Relaxed structures from a DFT study of these cases:
- MoCl5 adsorbed on a full inhibitor layer of diethyl sulfide (bound by Et2S → C2H5S* + C2H5*; 2.7 per nm²) on bare W(110)
- the reaction MoCl5 → MoCl4* + Cl* at a full inhibitor layer of diethyl sulfide (bound by Et2S → C2H5S* + C2H5*; 2.7 per nm²) on bare W(110)
- MoCl5 adsorbed on a full inhibitor layer of diethyl sulfide (bound by Et2S → C2H5S* + C2H5*; 2.7 per nm²), less one molecule per cell, on bare W(110)
- the reaction MoCl5 → MoCl4* + Cl* at a full inhibitor layer of diethyl sulfide (bound by Et2S → C2H5S* + C2H5*; 2.7 per nm²), less one molecule per cell, on bare W(110)

They can include metastable forms and reference structures, such as a clean host or a free molecule. Learned potentials proposed many of the starting structures, and made any amorphous part.

A slab (C16Cl5H40MoS4W84, net moment 0.9 μB), relaxed in r2SCAN+rVV10 with the first 42 atoms held:
150
Lattice="12.9382 0 0 -5.9863 11.47 0 0 0 27.5" pbc="T T F"
W 3.862 0.273 6
W 11.586 0.819 6
W 6.373 1.365 6
W 1.159 1.912 6
W 8.883 2.458 6
W 3.669 3.004 6
W -1.545 3.55 6
W 6.179 4.096 6
W 0.965 4.643 6
W 8.69 5.189 6
W 3.476 5.735 6
W -1.738 6.281 6
W 5.986 6.827 6
W 0.772 7.374 6
W 8.497 7.92 6
W 3.283 8.466 6
W -1.931 9.012 6
W 5.793 9.558 6
W 0.579 10.104 6
W -4.635 10.651 6
W 3.09 11.197 6
W 0 0 8.235
W 7.724 0.546 8.235
W 2.51 1.092 8.235
W 10.235 1.639 8.235
W 5.021 2.185 8.235
W -0.193 2.731 8.235
W 7.531 3.277 8.235
W 2.317 3.823 8.235
W 10.042 4.37 8.235
W 4.828 4.916 8.235
W -0.386 5.462 8.235
W 7.338 6.008 8.235
W 2.124 6.554 8.235
W -3.09 7.101 8.235
W 4.635 7.647 8.235
W -0.579 8.193 8.235
W 7.145 8.739 8.235
W 1.931 9.285 8.235
W -3.283 9.832 8.235
W 4.441 10.378 8.235
W -0.772 10.924 8.235
W 1.167 1.89 10.44
W 3.667 3.024 10.431
W 0.936 4.645 10.45
W 0.58 10.124 10.449
W 3.091 11.18 10.422
W 3.876 0.283 10.5
W 11.593 0.811 10.482
W 6.37 1.363 10.464
W 8.886 2.468 10.487
W -1.546 3.558 10.491
W 6.186 4.079 10.476
W 8.687 5.176 10.467
W 3.474 5.748 10.457
W -1.745 6.261 10.498
W 6.004 6.834 10.49
W 0.763 7.376 10.469
W 8.504 7.914 10.454
W 3.296 8.46 10.466
W -1.929 9.029 10.478
W 5.805 9.564 10.497
W -4.652 10.629 10.485
W 7.703 0.509 12.545
W 2.31 3.793 12.532
W 2.503 1.06 12.577
W -0.188 2.665 12.631
W 4.822 4.991 12.643
W 7.32 5.988 12.643
W 2.152 6.543 12.615
W -3.049 7.075 12.604
W -0.498 8.265 12.569
W 4.402 10.36 12.597
W 10.213 1.655 12.68
W 4.892 2.257 12.739
W 7.466 3.287 12.685
W 4.619 7.695 12.687
W -3.219 9.836 12.677
W -5.966 11.46 12.75
W 9.959 4.327 12.776
W 7.227 8.64 12.791
W 1.919 9.31 12.79
W -0.849 10.95 12.782
W -0.339 5.38 12.93
S 6.538 1.456 14.378
C 3.273 2.545 14.352
H 2.41 3.317 14.4
S 3.697 6.219 14.439
S -1.43 7.047 14.405
S 5.959 9.971 14.399
H 2.687 1.6 14.562
H 7.125 6.044 14.625
H -2.818 9.374 14.616
C 7.112 7.193 14.653
C -1.999 10.163 14.698
Cl 0.287 1.496 14.865
Mo -1.456 3.228 14.92
H 6.099 7.326 15.04
C 1.634 9.223 14.976
H -1.191 9.513 15.043
Cl 10.006 1.318 15.109
H 1.251 8.212 15.147
Cl 9.503 4.542 15.201
H 0.808 9.891 15.244
Cl 0.389 4.786 15.292
H 9.087 7.163 15.457
H 2.616 0.083 15.68
C 3.867 2.874 15.735
H 4.436 3.799 15.665
C 8.114 7.54 15.741
H 3.635 8.837 15.704
H 3.141 10.506 15.835
H 8.208 8.615 15.887
C 2.784 9.48 15.929
C -2.439 11.022 15.874
H 4.294 0.292 16.135
H 4.535 2.102 16.087
H 7.68 0.501 16.214
C 6.851 1.205 16.218
C 3.485 6.182 16.301
C -1.513 7.083 16.296
C 5.932 9.983 16.28
H 2.873 5.293 16.45
H 3.067 2.993 16.476
H 2.884 7.058 16.536
H -2.376 7.721 16.476
H 5.863 8.92 16.508
H -4.914 10.536 16.496
H 4.982 10.454 16.507
H 5.97 0.697 16.608
H 8.127 2.891 16.622
H 5.494 5.432 16.631
H -1.767 6.056 16.556
H 7.842 7.083 16.703
H -2.597 10.404 16.767
H 6.404 3.229 16.854
H 0.58 7 16.861
H -0.109 8.633 16.889
C 7.183 2.474 16.963
H 2.503 9.32 16.983
C 7.074 10.654 17.009
C 4.78 6.127 17.078
H 5.258 7.104 17.134
C -0.316 7.58 17.07
H -0.068 0.246 17.15
Cl -1.334 3.034 17.373
H 7.284 2.239 18.026
H 7.171 10.189 17.994
H 4.58 5.794 18.1
H -0.552 7.453 18.131

A slab (C16Cl5H40MoS4W84, net moment 0.9 μB), relaxed in r2SCAN+rVV10 with the first 42 atoms held:
150
Lattice="12.9382 0 0 -5.9863 11.47 0 0 0 27.5" pbc="T T F"
W 3.862 0.273 6
W 11.586 0.819 6
W 6.373 1.365 6
W 1.159 1.912 6
W 8.883 2.458 6
W 3.669 3.004 6
W -1.545 3.55 6
W 6.179 4.096 6
W 0.965 4.643 6
W 8.69 5.189 6
W 3.476 5.735 6
W -1.738 6.281 6
W 5.986 6.827 6
W 0.772 7.374 6
W 8.497 7.92 6
W 3.283 8.466 6
W -1.931 9.012 6
W 5.793 9.558 6
W 0.579 10.104 6
W -4.635 10.651 6
W 3.09 11.197 6
W 0 0 8.235
W 7.724 0.546 8.235
W 2.51 1.092 8.235
W 10.235 1.639 8.235
W 5.021 2.185 8.235
W -0.193 2.731 8.235
W 7.531 3.277 8.235
W 2.317 3.823 8.235
W 10.042 4.37 8.235
W 4.828 4.916 8.235
W -0.386 5.462 8.235
W 7.338 6.008 8.235
W 2.124 6.554 8.235
W -3.09 7.101 8.235
W 4.635 7.647 8.235
W -0.579 8.193 8.235
W 7.145 8.739 8.235
W 1.931 9.285 8.235
W -3.283 9.832 8.235
W 4.441 10.378 8.235
W -0.772 10.924 8.235
W 1.167 1.889 10.441
W 3.666 3.024 10.431
W 0.58 10.125 10.449
W 3.091 11.18 10.42
W 3.876 0.283 10.501
W 11.593 0.81 10.482
W 6.369 1.364 10.465
W 8.886 2.468 10.486
W -1.545 3.557 10.491
W 6.186 4.079 10.475
W 0.936 4.645 10.451
W 8.688 5.176 10.469
W 3.473 5.749 10.457
W -1.744 6.26 10.499
W 6.004 6.834 10.492
W 0.764 7.375 10.468
W 8.506 7.914 10.454
W 3.297 8.462 10.465
W -1.929 9.03 10.477
W 5.805 9.563 10.496
W -4.652 10.628 10.486
W 7.704 0.509 12.546
W 2.311 3.792 12.533
W 2.501 1.057 12.578
W -0.189 2.663 12.63
W 4.823 4.993 12.643
W 7.322 5.987 12.645
W 2.153 6.546 12.615
W -3.048 7.075 12.605
W -0.499 8.265 12.568
W 4.397 10.364 12.593
W 10.212 1.652 12.681
W 4.889 2.26 12.739
W 7.466 3.286 12.685
W 4.622 7.699 12.694
W -3.218 9.834 12.677
W 9.96 4.324 12.779
W 7.235 8.637 12.792
W 1.914 9.312 12.785
W -0.85 10.953 12.782
W -5.97 11.454 12.751
W -0.337 5.379 12.929
S 6.526 1.439 14.374
C 3.272 2.543 14.354
H 2.409 3.315 14.402
S 3.7 6.217 14.44
S -1.426 7.045 14.406
S 5.947 9.953 14.395
H 2.687 1.6 14.568
H 7.153 6.045 14.63
H -2.811 9.362 14.616
C 7.127 7.193 14.656
C -2.005 10.164 14.698
Cl 0.287 1.487 14.863
Mo -1.457 3.22 14.92
H 6.113 7.317 15.041
C 1.613 9.19 14.97
H -1.187 9.526 15.046
Cl 10.009 1.307 15.111
Cl 9.504 4.537 15.204
H 1.242 8.178 15.153
H 0.786 9.854 15.242
Cl 0.388 4.779 15.29
H 9.093 7.144 15.482
H 2.572 0.047 15.669
C 3.873 2.877 15.733
H 4.443 3.8 15.657
C 8.126 7.551 15.745
H 3.62 8.82 15.687
H 3.124 10.49 15.8
H 8.241 8.628 15.861
C 2.77 9.465 15.91
C -2.465 11.021 15.869
H 4.241 0.32 16.118
H 4.543 2.105 16.084
H 7.665 0.467 16.2
C 6.838 1.175 16.211
C 3.499 6.172 16.302
C -1.509 7.083 16.297
C 5.917 9.939 16.278
H 2.879 5.288 16.449
H 3.078 2.998 16.478
H 2.909 7.052 16.548
H -2.362 7.735 16.475
H 5.902 8.872 16.495
H 4.946 10.361 16.511
H -4.949 10.555 16.531
H 5.956 0.67 16.6
H 8.118 2.862 16.606
H 5.512 5.416 16.602
H -1.779 6.06 16.556
H 7.835 7.128 16.716
H -2.6 10.407 16.769
H 6.399 3.192 16.875
H 0.582 6.976 16.871
H -0.093 8.615 16.909
C 7.182 2.439 16.961
H 2.499 9.316 16.968
C 7.023 10.658 17.017
H 12.786 0.246 17.137
C 4.799 6.099 17.071
H 5.276 7.075 17.149
C -0.31 7.562 17.079
Cl -1.335 3.028 17.375
H 7.304 2.195 18.02
H 7.107 10.212 18.013
H 4.606 5.739 18.085
H -0.553 7.428 18.138

A slab (C16Cl5H40MoS4W84), relaxed in r2SCAN+rVV10 with the first 42 atoms held:
150
Lattice="12.9382 0 0 -5.9863 11.47 0 0 0 27.5" pbc="T T F"
W 3.862 0.273 6
W 11.586 0.819 6
W 6.373 1.365 6
W 1.159 1.912 6
W 8.883 2.458 6
W 3.669 3.004 6
W -1.545 3.55 6
W 6.179 4.096 6
W 0.965 4.643 6
W 8.69 5.189 6
W 3.476 5.735 6
W -1.738 6.281 6
W 5.986 6.827 6
W 0.772 7.374 6
W 8.497 7.92 6
W 3.283 8.466 6
W -1.931 9.012 6
W 5.793 9.558 6
W 0.579 10.104 6
W -4.635 10.651 6
W 3.09 11.197 6
W 0 0 8.235
W 7.724 0.546 8.235
W 2.51 1.092 8.235
W 10.235 1.639 8.235
W 5.021 2.185 8.235
W -0.193 2.731 8.235
W 7.531 3.277 8.235
W 2.317 3.823 8.235
W 10.042 4.37 8.235
W 4.828 4.916 8.235
W -0.386 5.462 8.235
W 7.338 6.008 8.235
W 2.124 6.554 8.235
W -3.09 7.101 8.235
W 4.635 7.647 8.235
W -0.579 8.193 8.235
W 7.145 8.739 8.235
W 1.931 9.285 8.235
W -3.283 9.832 8.235
W 4.441 10.378 8.235
W -0.772 10.924 8.235
W 1.169 1.883 10.436
W 3.65 3.035 10.43
W 8.672 5.177 10.431
W 8.523 7.915 10.439
W 3.083 11.201 10.375
W 3.885 0.281 10.51
W 11.594 0.796 10.484
W 6.365 1.369 10.5
W 8.861 2.454 10.485
W -1.531 3.562 10.472
W 6.167 4.075 10.477
W 0.936 4.663 10.484
W 3.465 5.76 10.465
W -1.722 6.268 10.485
W 6.002 6.848 10.494
W 0.75 7.355 10.501
W 3.289 8.463 10.489
W -1.919 9.025 10.495
W 5.813 9.56 10.497
W 0.58 10.112 10.48
W -4.64 10.617 10.49
W 7.804 0.448 12.634
W 2.477 1.038 12.57
W 10.265 1.697 12.603
W -0.161 2.621 12.627
W 2.28 3.82 12.557
W 9.949 4.339 12.634
W 4.802 5.018 12.613
W 7.325 5.976 12.605
W -3.024 7.052 12.575
W 1.917 9.265 12.605
W 4.268 10.479 12.627
W 4.787 2.352 12.749
W 7.455 3.246 12.725
W 4.671 7.805 12.685
W -0.498 8.2 12.694
W -3.165 9.83 12.697
W 6.962 11.392 12.737
W 2.151 6.563 12.768
W 7.394 8.565 12.8
W -0.798 10.973 12.776
W -0.454 5.282 13.055
S 5.843 9.67 14.231
S 6.31 1.297 14.304
C 3.146 2.49 14.381
H 2.286 3.264 14.408
S 3.929 6.282 14.439
S -1.574 6.905 14.483
C 1.325 8.192 14.465
Cl 9.512 0.505 14.65
H 2.529 1.566 14.596
H 7.076 5.938 14.585
Mo -1.596 3.466 14.693
H 1.494 7.11 14.723
C 7.244 7.067 14.666
H -2.672 9.233 14.667
C -2.104 10.201 14.744
H 0.265 8.279 14.77
Cl -0.079 1.424 14.915
Cl 8.83 3.868 14.859
H 6.259 7.314 15.051
H -1.145 9.818 15.116
H 3.178 8.942 15.321
Cl 0.489 4.665 15.406
H 1.859 10.089 15.358
C 2.107 9.037 15.475
H 4.331 3.773 15.633
H -3.841 11.186 15.599
C 3.75 2.861 15.746
H 9.004 6.418 15.717
H -4.155 8.164 15.74
C 8.263 7.208 15.785
C -2.804 10.973 15.858
H 3.656 0.45 16.09
C 6.532 0.959 16.136
H 4.417 2.103 16.133
C 5.566 9.643 16.077
H 7.268 0.16 16.152
H 4.691 10.274 16.223
C 3.719 6.186 16.306
H 5.293 8.607 16.279
H 2.971 5.402 16.421
C -1.593 6.982 16.374
H 5.575 0.545 16.452
H 2.957 3.026 16.485
H 5.627 5.163 16.498
H 1.871 8.752 16.507
H 3.279 7.133 16.613
H -2.464 7.593 16.587
H 7.675 9.666 16.56
H 6.431 3.045 16.733
H -1.798 5.946 16.656
H 8.046 2.334 16.846
H 7.792 7.129 16.773
H -2.812 10.385 16.787
H 0.524 6.98 16.859
H -0.24 8.589 16.9
C 6.743 10.103 16.905
H 6.838 11.187 16.895
C 6.984 2.136 16.972
C 5.007 5.878 17.043
Cl 10.986 3.264 17.117
C -0.386 7.526 17.095
H 5.611 6.77 17.206
H 6.587 9.784 17.939
H 6.807 1.903 18.026
H 4.776 5.448 18.02
H -0.575 7.411 18.167

A slab (C12Cl5H30MoS3W84, net moment 0.9 μB), relaxed in r2SCAN+rVV10 with the first 42 atoms held:
135
Lattice="12.9382 0 0 -5.9863 11.47 0 0 0 25" pbc="T T F"
W 3.862 0.273 6
W 11.586 0.819 6
W 6.373 1.365 6
W 1.159 1.912 6
W 8.883 2.458 6
W 3.669 3.004 6
W -1.545 3.55 6
W 6.179 4.096 6
W 0.965 4.643 6
W 8.69 5.189 6
W 3.476 5.735 6
W -1.738 6.281 6
W 5.986 6.827 6
W 0.772 7.374 6
W 8.497 7.92 6
W 3.283 8.466 6
W -1.931 9.012 6
W 5.793 9.558 6
W 0.579 10.104 6
W -4.635 10.651 6
W 3.09 11.197 6
W 0 0 8.235
W 7.724 0.546 8.235
W 2.51 1.092 8.235
W 10.235 1.639 8.235
W 5.021 2.185 8.235
W -0.193 2.731 8.235
W 7.531 3.277 8.235
W 2.317 3.823 8.235
W 10.042 4.37 8.235
W 4.828 4.916 8.235
W -0.386 5.462 8.235
W 7.338 6.008 8.235
W 2.124 6.554 8.235
W -3.09 7.101 8.235
W 4.635 7.647 8.235
W -0.579 8.193 8.235
W 7.145 8.739 8.235
W 1.931 9.285 8.235
W -3.283 9.832 8.235
W 4.441 10.378 8.235
W -0.772 10.924 8.235
W 0.75 7.379 10.449
W -4.636 10.631 10.44
W 3.865 0.286 10.476
W 11.589 0.821 10.461
W 6.377 1.361 10.482
W 1.164 1.916 10.472
W 8.868 2.439 10.472
W 3.672 3.033 10.459
W -1.534 3.558 10.493
W 6.183 4.089 10.461
W 0.974 4.651 10.464
W 8.693 5.201 10.493
W 3.478 5.737 10.47
W -1.746 6.269 10.481
W 5.982 6.816 10.502
W 8.484 7.929 10.472
W 3.284 8.442 10.464
W -1.934 9.018 10.476
W 5.793 9.551 10.479
W 0.6 10.131 10.462
W 3.103 11.187 10.463
W -0.577 8.256 12.538
W 2.514 1.116 12.573
W 5.009 2.157 12.612
W 7.565 3.308 12.636
W 7.3 5.997 12.641
W 2.061 6.586 12.646
W 1.901 9.317 12.626
W 4.446 10.341 12.566
W -5.971 11.453 12.627
W 10.262 1.609 12.671
W -0.149 2.78 12.651
W 2.341 3.827 12.722
W 9.979 4.279 12.66
W 4.85 4.911 12.736
W -3.049 7.143 12.701
W 7.164 8.739 12.701
W -3.23 9.852 12.661
W -0.869 10.924 12.739
W 7.775 0.469 12.788
W -0.388 5.438 12.759
W 4.547 7.632 12.762
S 11.961 1.263 14.397
S 6.655 1.928 14.391
S -2.153 5.652 14.419
C 7.96 7.354 14.399
H 9.044 7.306 14.655
H 1.893 9.381 14.657
H 6.9 9.37 14.651
H -2.89 9.697 14.659
C -1.952 10.35 14.675
C 1.892 10.522 14.677
H 7.553 6.395 14.807
Mo 3.242 5.73 14.899
Cl 0.866 6.483 14.877
H -1.27 9.628 15.145
Cl 2.259 3.504 15.162
Cl 5.423 4.819 15.178
Cl 4.328 7.88 15.206
C 7.426 8.531 15.217
H 4.022 10.591 15.179
H 0.947 10.688 15.206
H 2.963 0.693 15.271
C 3.054 10.892 15.6
C 3.72 0.004 15.663
H -4.708 9.05 15.739
H 9.102 0.499 15.753
H 4.599 0.611 15.881
H 6.663 8.198 15.919
H 8.934 2.666 16.036
C -0.611 1.281 16.218
C 6.865 2.076 16.235
H 0.442 0.994 16.268
H 7.818 4.001 16.299
C -2.13 5.74 16.284
H -0.235 3.381 16.393
H -2.987 7.727 16.48
H -1.217 7.688 16.474
H 11.714 0.48 16.636
H 6.995 1.052 16.591
H 5.915 2.469 16.595
C 8.035 2.969 16.577
H -1.232 5.198 16.571
H 9.927 5.181 16.602
H 2.965 10.396 16.574
H -2.641 11.076 16.615
H 11.018 2.918 16.708
C -0.879 2.625 16.844
C -2.112 7.16 16.8
Cl 3.002 5.828 17.329
H 8.232 2.927 17.651
H -0.667 2.592 17.916
H -2.115 7.138 17.893

A slab (C12Cl5H30MoS3W84, net moment 0.8 μB), relaxed in r2SCAN+rVV10 with the first 42 atoms held:
135
Lattice="12.9382 0 0 -5.9863 11.47 0 0 0 25" pbc="T T F"
W 3.862 0.273 6
W 11.586 0.819 6
W 6.373 1.365 6
W 1.159 1.912 6
W 8.883 2.458 6
W 3.669 3.004 6
W -1.545 3.55 6
W 6.179 4.096 6
W 0.965 4.643 6
W 8.69 5.189 6
W 3.476 5.735 6
W -1.738 6.281 6
W 5.986 6.827 6
W 0.772 7.374 6
W 8.497 7.92 6
W 3.283 8.466 6
W -1.931 9.012 6
W 5.793 9.558 6
W 0.579 10.104 6
W -4.635 10.651 6
W 3.09 11.197 6
W 0 0 8.235
W 7.724 0.546 8.235
W 2.51 1.092 8.235
W 10.235 1.639 8.235
W 5.021 2.185 8.235
W -0.193 2.731 8.235
W 7.531 3.277 8.235
W 2.317 3.823 8.235
W 10.042 4.37 8.235
W 4.828 4.916 8.235
W -0.386 5.462 8.235
W 7.338 6.008 8.235
W 2.124 6.554 8.235
W -3.09 7.101 8.235
W 4.635 7.647 8.235
W -0.579 8.193 8.235
W 7.145 8.739 8.235
W 1.931 9.285 8.235
W -3.283 9.832 8.235
W 4.441 10.378 8.235
W -0.772 10.924 8.235
W 8.477 7.925 10.435
W -4.626 10.651 10.445
W 3.868 0.282 10.456
W 11.59 0.822 10.471
W 6.379 1.37 10.461
W 1.161 1.897 10.481
W 8.878 2.477 10.456
W 3.664 3.01 10.466
W -1.531 3.555 10.499
W 6.174 4.105 10.475
W 0.965 4.639 10.469
W 8.696 5.191 10.475
W 3.463 5.727 10.506
W -1.73 6.286 10.482
W 5.978 6.818 10.485
W 0.767 7.367 10.494
W 3.29 8.469 10.493
W -1.93 9.005 10.453
W 5.798 9.565 10.464
W 0.597 10.1 10.472
W 3.1 11.196 10.457
W 7.677 0.562 12.637
W 10.26 1.676 12.65
W 5.039 2.193 12.626
W 7.32 6.027 12.64
W -3.041 7.138 12.608
W 4.622 7.725 12.645
W -3.304 9.761 12.589
W -0.826 10.947 12.597
W 6.943 11.434 12.639
W 2.533 1.068 12.71
W -0.169 2.695 12.666
W 7.573 3.342 12.665
W 2.368 3.795 12.704
W 10.011 4.324 12.687
W 2.129 6.518 12.69
W -0.546 8.224 12.665
W 7.151 8.722 12.661
W 1.837 9.364 12.697
W 4.375 10.361 12.669
W 4.839 4.865 12.763
W -0.325 5.456 12.755
C -2.515 10.975 14.309
S 11.288 0.331 14.391
S 6.689 1.896 14.411
S -2.131 5.841 14.402
C 6.939 7.52 14.573
C 0.581 8.73 14.647
H -2.947 9.975 14.634
H -1.432 10.899 14.619
H 2.536 1.57 14.653
H 7.295 6.437 14.656
Cl 3.331 7.346 14.74
H -0.549 8.625 14.688
Cl 0.342 3.828 14.774
H 5.921 7.431 14.959
H 0.923 7.774 15.041
Mo 2.828 4.945 15.052
C 2.829 0.573 15.159
Cl 5.195 4.885 15.205
H -4.114 8.2 15.421
H 0.449 10.753 15.505
H 1.921 0.222 15.645
C 7.759 8.26 15.639
H 7.492 9.321 15.67
C 0.905 9.784 15.707
H 1.986 9.949 15.759
H 3.523 0.979 15.891
H 9.041 2.685 16.009
H 7.937 4.055 16.095
C 11.073 0.156 16.224
C 6.96 2.149 16.243
C -2.271 5.825 16.254
H 9.99 0.156 16.37
H 9.617 5.587 16.428
C 8.137 3.059 16.497
H -2.406 7.978 16.474
H 5.479 10.636 16.467
H 7.109 1.143 16.64
H 6.015 2.553 16.61
H -1.642 4.993 16.575
H 7.575 7.84 16.636
H 11.372 2.246 16.669
Cl 2.959 3.223 16.693
Cl 1.437 6.046 16.744
H -0.78 7.299 16.728
H 0.584 9.432 16.695
H -0.094 1.285 16.761
C -1.844 7.135 16.877
C 11.772 1.275 16.963
H 8.322 3.142 17.572
H 11.63 1.157 18.04
H -2.029 7.089 17.954

A slab (C12Cl5H30MoS3W84, net moment 0.9 μB), relaxed in r2SCAN+rVV10 with the first 42 atoms held:
135
Lattice="12.9382 0 0 -5.9863 11.47 0 0 0 25" pbc="T T F"
W 3.862 0.273 6
W 11.586 0.819 6
W 6.373 1.365 6
W 1.159 1.912 6
W 8.883 2.458 6
W 3.669 3.004 6
W -1.545 3.55 6
W 6.179 4.096 6
W 0.965 4.643 6
W 8.69 5.189 6
W 3.476 5.735 6
W -1.738 6.281 6
W 5.986 6.827 6
W 0.772 7.374 6
W 8.497 7.92 6
W 3.283 8.466 6
W -1.931 9.012 6
W 5.793 9.558 6
W 0.579 10.104 6
W -4.635 10.651 6
W 3.09 11.197 6
W 0 0 8.235
W 7.724 0.546 8.235
W 2.51 1.092 8.235
W 10.235 1.639 8.235
W 5.021 2.185 8.235
W -0.193 2.731 8.235
W 7.531 3.277 8.235
W 2.317 3.823 8.235
W 10.042 4.37 8.235
W 4.828 4.916 8.235
W -0.386 5.462 8.235
W 7.338 6.008 8.235
W 2.124 6.554 8.235
W -3.09 7.101 8.235
W 4.635 7.647 8.235
W -0.579 8.193 8.235
W 7.145 8.739 8.235
W 1.931 9.285 8.235
W -3.283 9.832 8.235
W 4.441 10.378 8.235
W -0.772 10.924 8.235
W 0.748 7.382 10.449
W -4.64 10.633 10.45
W 3.862 0.287 10.475
W 11.591 0.819 10.461
W 6.374 1.362 10.482
W 1.164 1.914 10.471
W 8.865 2.436 10.47
W 3.671 3.032 10.463
W -1.536 3.557 10.485
W 6.182 4.089 10.463
W 0.976 4.654 10.46
W 8.689 5.2 10.487
W 3.481 5.736 10.468
W -1.746 6.271 10.478
W 5.982 6.817 10.505
W 8.489 7.927 10.481
W 3.286 8.441 10.463
W -1.934 9.018 10.474
W 5.796 9.551 10.482
W 0.599 10.133 10.464
W 3.104 11.185 10.461
W -0.583 8.259 12.544
W 2.512 1.112 12.579
W 5.006 2.147 12.612
W -0.155 2.78 12.632
W 7.566 3.304 12.634
W 9.98 4.281 12.647
W 7.304 5.992 12.64
W 2.064 6.582 12.639
W 1.91 9.313 12.621
W 4.452 10.344 12.565
W 10.26 1.61 12.668
W 2.335 3.83 12.716
W 4.849 4.909 12.741
W -0.4 5.446 12.74
W -3.053 7.132 12.701
W 7.165 8.741 12.711
W -3.233 9.854 12.663
W -0.859 10.911 12.738
W -5.976 11.463 12.651
W 7.786 0.462 12.787
W 4.55 7.627 12.765
S 11.926 1.322 14.41
S 6.662 1.914 14.39
S -2.127 5.57 14.441
C 7.979 7.343 14.399
H 1.932 9.367 14.645
H -2.901 9.765 14.648
H 9.052 7.272 14.686
H 6.924 9.367 14.654
C -1.835 10.195 14.667
C 1.928 10.509 14.671
H 7.541 6.385 14.786
Mo 3.215 5.732 14.9
Cl 0.85 6.535 14.854
H -1.298 9.322 15.069
Cl 2.207 3.505 15.159
Cl 5.376 4.782 15.184
Cl 4.339 7.863 15.21
C 7.444 8.519 15.217
H 4.067 10.586 15.154
H 0.988 10.669 15.209
H 3.585 0.708 15.423
C 3.098 10.87 15.587
H -4.686 9.03 15.741
H 9.135 0.475 15.76
C -1.898 11.269 15.762
H 6.676 8.191 15.914
H 8.998 2.635 15.973
H 5.092 0.089 16.074
H 1.193 0.626 16.128
C -0.683 1.677 16.216
C 6.927 2.084 16.224
H -0.292 2.693 16.25
H 7.912 4.001 16.206
C -1.907 5.254 16.267
H -0.847 5.025 16.381
C 8.113 2.974 16.517
H 10.435 4.369 16.48
H 7.071 1.066 16.59
H 5.988 2.481 16.61
H 3.025 10.355 16.552
H 11.282 1.633 16.707
H -2.417 10.897 16.654
C 0.298 0.662 16.754
H -1.761 7.346 16.783
H 6.81 11.134 16.783
H -3.39 6.668 16.97
C -2.324 6.459 17.08
Cl 2.933 5.841 17.325
H 8.326 2.964 17.589
H 0.604 0.938 17.766
H -2.122 6.272 18.137

A slab (C12H30S3W84), relaxed in r2SCAN+rVV10 with the first 42 atoms held:
129
Lattice="12.9382 0 0 -5.9863 11.47 0 0 0 25" pbc="T T F"
W 3.862 0.273 6
W 11.586 0.819 6
W 6.373 1.365 6
W 1.159 1.912 6
W 8.883 2.458 6
W 3.669 3.004 6
W -1.545 3.55 6
W 6.179 4.096 6
W 0.965 4.643 6
W 8.69 5.189 6
W 3.476 5.735 6
W -1.738 6.281 6
W 5.986 6.827 6
W 0.772 7.374 6
W 8.497 7.92 6
W 3.283 8.466 6
W -1.931 9.012 6
W 5.793 9.558 6
W 0.579 10.104 6
W -4.635 10.651 6
W 3.09 11.197 6
W 0 0 8.235
W 7.724 0.546 8.235
W 2.51 1.092 8.235
W 10.235 1.639 8.235
W 5.021 2.185 8.235
W -0.193 2.731 8.235
W 7.531 3.277 8.235
W 2.317 3.823 8.235
W 10.042 4.37 8.235
W 4.828 4.916 8.235
W -0.386 5.462 8.235
W 7.338 6.008 8.235
W 2.124 6.554 8.235
W -3.09 7.101 8.235
W 4.635 7.647 8.235
W -0.579 8.193 8.235
W 7.145 8.739 8.235
W 1.931 9.285 8.235
W -3.283 9.832 8.235
W 4.441 10.378 8.235
W -0.772 10.924 8.235
W 3.654 3.005 10.447
W 0.975 4.637 10.446
W 3.863 0.279 10.476
W 11.588 0.826 10.471
W 6.369 1.37 10.492
W 1.157 1.898 10.469
W 8.869 2.445 10.488
W -1.542 3.556 10.481
W 6.172 4.092 10.475
W 8.684 5.193 10.482
W 3.478 5.737 10.462
W -1.739 6.287 10.481
W 5.99 6.833 10.476
W 0.773 7.368 10.477
W 8.489 7.924 10.471
W 3.284 8.463 10.46
W -1.926 9.013 10.47
W 5.804 9.567 10.471
W 0.59 10.119 10.501
W -4.639 10.632 10.451
W 3.097 11.192 10.475
W 2.522 1.112 12.608
W 2.311 3.825 12.605
W 4.808 4.948 12.619
W 2.097 6.56 12.631
W -3.074 7.095 12.62
W 4.59 7.632 12.603
W -3.256 9.836 12.645
W 4.455 10.337 12.582
W 10.27 1.646 12.671
W 4.985 2.171 12.659
W -0.145 2.773 12.652
W 7.555 3.338 12.668
W 10.009 4.336 12.675
W -0.377 5.467 12.678
W 7.249 5.994 12.669
W -0.571 8.26 12.681
W 7.153 8.737 12.728
W 1.916 9.266 12.683
W -0.827 10.894 12.693
W -5.969 11.465 12.66
W 7.8 0.465 12.809
S 11.98 1.327 14.439
S 6.663 1.956 14.403
S -1.997 5.737 14.44
C 7.719 7.299 14.51
C -1.629 9.736 14.47
H 6.843 9.396 14.65
H -2.764 9.531 14.575
H -1.225 8.707 14.715
H 1.892 9.377 14.695
C 2.213 10.476 14.66
H 7.24 6.31 14.78
H 4.426 10.206 14.817
H 8.749 7.246 14.872
C 6.998 8.42 15.24
H 1.441 10.89 15.309
C 3.543 10.542 15.406
H 4.312 0.147 15.574
H 5.998 8.129 15.561
H 9.756 0.085 15.737
C -1.327 10.592 15.716
H 1.422 0.62 15.933
H -0.258 10.609 15.926
H 0.139 2.81 16.002
H 8.332 3.843 15.954
C -0.338 1.84 16.141
H 7.588 8.787 16.086
H 9.007 2.237 16.188
C 6.849 2.312 16.214
C -1.899 5.256 16.247
H -2.188 4.207 16.286
H 3.545 9.869 16.274
H 6.027 2.994 16.438
C 8.206 2.909 16.506
H -0.84 5.35 16.491
H -1.827 10.18 16.601
C 0.615 0.786 16.654
H 6.678 1.364 16.73
H 11.709 1.949 16.764
H -5.885 11.305 16.808
H 9.109 6.018 16.858
H -2.514 7.196 16.974
C -2.774 6.143 17.106
H 1.057 1.101 17.603
H 8.311 3.103 17.578
H -2.643 5.893 18.162
